Relaxed structures from a DFT study of interstitial H in amorphous In-Ga-Zn oxide (In:Ga:Zn = 4:1:1)

They can include metastable forms and reference structures, such as a clean host or a free molecule. Learned potentials proposed many of the starting structures, and made any amorphous part.

A periodic cell (Ga12HIn48O102Zn12, charge -1), relaxed in HSE06:
175
Lattice="13.0452 0 0 0 13.0452 0 0 0 13.0452" pbc="T T T"
O 3.245 8.433 0.113
Ga 2.554 12.646 0.346
O 9.579 2.442 0.362
O 9.885 5.416 0.385
O 5.363 6.046 0.505
O 7.652 8.105 0.549
O 0.786 9.662 0.532
In 12.611 11.529 0.516
O 7.055 3.48 0.634
O 12.359 4.248 0.623
O 0.297 6.842 0.592
O 8.496 11.211 0.742
In 6.546 12.179 0.74
O 6.032 10.039 0.772
O 2.559 1.367 0.936
O 10.86 8.156 1.035
Zn 10.594 0.98 1.31
In 4.072 10.115 1.303
O 2.254 4.308 1.41
O 12.602 1.609 1.475
In 4.334 4.473 1.53
In 11.508 6.165 1.569
O 4.535 12.222 1.648
In 8.767 4.135 1.662
O 7.418 0.793 1.822
In 1.632 8.044 1.797
Zn 6.494 6.9 1.878
O 1.526 12.084 1.882
In 7.964 9.667 2.026
Ga 12.358 3.305 2.272
O 11.896 11.062 2.434
In 1.339 1.013 2.703
Ga 6.445 2.107 2.689
O 4.747 2.778 2.712
O 10.582 3.597 2.703
O 7.904 5.753 2.728
O 2.504 6.516 2.828
In 11.312 9.045 2.941
O 2.967 9.475 2.893
O 12.862 5.224 3.033
Zn 1.038 10.611 3.017
O 10.08 0.639 3.146
Ga 1.631 4.824 3.084
O 6.894 8.289 3.233
O 5.202 5.55 3.26
O 0.288 8.739 3.314
O 7.044 11.215 3.284
O 10.745 6.865 3.44
O 0.709 2.895 3.498
O 7.695 3.295 3.452
O 9.346 9.257 3.593
In 4.515 12.758 3.598
In 8.194 12.891 3.754
In 8.733 7.153 4.089
In 11.356 12.204 4.143
O 6.124 0.864 4.177
Ga 6.694 4.854 4.176
O 0.096 0.154 4.266
O 2.89 0.795 4.273
In 9.728 2.754 4.381
In 3.736 6.518 4.495
O 2.669 4.58 4.603
In 6.193 9.713 4.593
Zn 3.905 2.984 4.665
In 11.876 5.682 4.819
O 4.491 11.049 4.756
Ga 3.198 9.563 4.943
O 1.586 10.684 4.968
O 4.705 8.286 5.112
O 11.601 10.128 5.06
O 9.548 11.973 5.225
O 8.407 1.4 5.349
Zn 13.018 2.3 5.263
O 5.754 3.675 5.442
O 10.199 4.592 5.378
O 7.266 6.173 5.353
O 2.212 7.992 5.57
In 0.313 9.017 5.581
In 1.616 12.674 5.62
O 11.143 1.996 5.713
In 9.614 9.903 5.729
O 12.277 7.317 6.001
In 6.548 1.805 6.105
O -0.001 4.32 6.114
O 9.298 7.769 6.09
O 7.541 9.8 6.184
O 0.896 1.296 6.67
O 3.4 2.978 6.691
In 1.98 4.498 6.76
O 3.815 5.78 6.783
Zn 4.617 11.655 6.785
In 9.711 0.703 6.872
O 3.589 9.866 6.935
O 5.015 0.717 7.041
In 11.031 3.742 7.14
In 7.472 7.208 7.139
In 3.721 7.809 7.323
Ga 6.963 11.246 7.298
O 11.526 12.821 7.329
O 2.747 12.408 7.385
In 5.172 4.268 7.503
In 10.853 7.45 7.472
Zn 2.816 1.411 7.683
O 0.214 10.166 7.812
O 8.189 12.632 7.782
H 5.398 0.484 7.91
O 9.449 2.583 7.901
O 6.708 2.788 7.973
O 10.289 9.499 8.04
Ga 12.77 0.999 8.148
O 10.261 5.513 8.141
O 5.662 7.812 8.28
O 6.958 5.426 8.417
O 12.215 2.722 8.511
In 2.418 10.563 8.458
In 11.506 11.226 8.662
O 2.3 8.072 8.841
O 1.868 4.651 8.944
O 12.418 7.157 8.888
O 8.255 7.741 9.041
O 7.304 10.429 9.008
In 8.438 3.951 9.064
O 1.455 1.431 9.199
Zn 0.287 8.86 9.18
O 4.443 3.144 9.303
Zn 5.587 9.485 9.356
Ga 8.882 9.463 9.482
O 5.977 0.363 9.64
Ga 5.977 2.175 9.581
O 4.186 10.718 9.685
O 12.337 12.908 9.772
In 1.288 6.486 9.852
Ga 6.661 6.786 9.851
In 7.881 12.393 9.883
In 0.436 3.238 10.03
In 11.105 5.874 10.032
O 9.775 11.195 9.981
O 1.444 10.906 10.249
In 1.362 12.939 10.537
O 9.922 4.246 10.566
O 5.125 5.742 10.599
O 7.155 3.047 10.741
In 3.43 4.194 10.72
O 12.891 5.14 10.894
O 0.729 8.276 11.009
In 4.816 12.201 11.008
O 5.834 8.373 11.081
O 8.946 0.521 11.226
Zn 11.046 0.634 11.178
O 7.694 6.083 11.289
O 10.783 7.382 11.341
O 8.636 9.293 11.417
O 3.268 0.436 11.487
O 12.171 2.218 11.508
O 2.575 5.981 11.534
O 6.653 11.32 11.589
O 1.721 3.243 11.709
In 2.023 9.688 11.854
In 4.359 7.112 12.031
In 6.387 4.656 12.061
O 11.67 10.337 12.079
Ga 6.906 9.456 12.201
In 9.767 11.099 12.155
In 10.848 3.668 12.293
In 9.08 7.207 12.433
In 7.768 1.774 12.492
O 4.503 3.63 12.504
In 12.242 8.401 12.479
O 0.832 12.856 12.512
O 5.881 0.764 12.555
O 3.347 11.124 12.636
Zn 4.139 1.758 12.784
In 1.102 5.041 12.807
Zn 0.661 1.851 12.858
O 10.954 12.747 12.945
